Relaxed structures: Pm-3m TmMg(110) on Fm-3m CdF2(110)

1 cell of TmMg(110) on 1 of CdF2(110), with [001] along [1-10]; the film is strained by +1.8% and +1.8% in the plane and −0.7% along its normal. The learned potential PET-MAD placed the film on the substrate, for up to three pairs of terminations. DFT then relaxed up to 6 Å on each side of the interface, with the rest of the substrate held and the rest of the film rigid, and the same atoms of each slab alone.

The interface (10 Cd, 20 F, 5 Mg and 5 Tm atoms), relaxed in r2SCAN+rVV10:
40
Lattice="3.8031 0 0 0 5.3784 0 0 0 44.8" pbc="T T F"
F 0.003 1.417 7.12
F 3.801 3.964 7.114
Cd 1.903 2.69 7.311
Cd 3.802 5.378 8.961
F 1.902 1.318 9.093
F 1.9 4.059 9.097
F 3.802 1.342 10.942
F 3.801 4.034 10.941
Cd 1.901 2.689 10.977
Cd 0 0 12.843
F 1.902 1.345 12.843
F 1.902 4.034 12.843
F 0 1.345 14.744
Cd 1.902 2.689 14.744
F 0 4.034 14.744
Cd 0 0 16.646
F 1.902 1.345 16.646
F 1.902 4.034 16.646
F 0 1.345 18.547
Cd 1.902 2.689 18.547
F 0 4.034 18.547
F 1.902 1.318 20.445
Cd 0.001 5.364 20.444
F 1.903 4.033 20.485
Cd 1.902 2.646 22.257
F 0 1.288 22.406
F 0.001 3.986 22.495
Cd 3.803 5.326 24.355
F 1.902 2.454 24.453
F 0.001 2.726 26.256
Tm 1.902 1.734 26.396
Mg 0.001 4.528 27.131
Mg 0.001 2.159 29.489
Tm 1.902 4.867 29.661
Tm 1.902 2.081 32.22
Mg 0.001 4.77 32.22
Mg 0.001 2.081 34.854
Tm 1.898 4.768 34.938
Tm 1.901 2.07 37.448
Mg 3.802 4.761 37.607

The strained slab of Pm-3m TmMg(110) alone (5 Mg and 5 Tm atoms), relaxed in r2SCAN+rVV10:
10
Lattice="3.8031 0 0 0 5.3784 0 0 0 24" pbc="T T F"
Mg 0.001 4.68 6.652
Tm 1.903 1.991 6.946
Tm 1.902 4.681 9.294
Mg 3.803 1.992 9.467
Tm 1.901 1.992 12.003
Mg 0 4.682 12.003
Mg 0 1.993 14.637
Tm 1.897 4.68 14.721
Tm 1.9 1.982 17.231
Mg 3.801 4.672 17.39
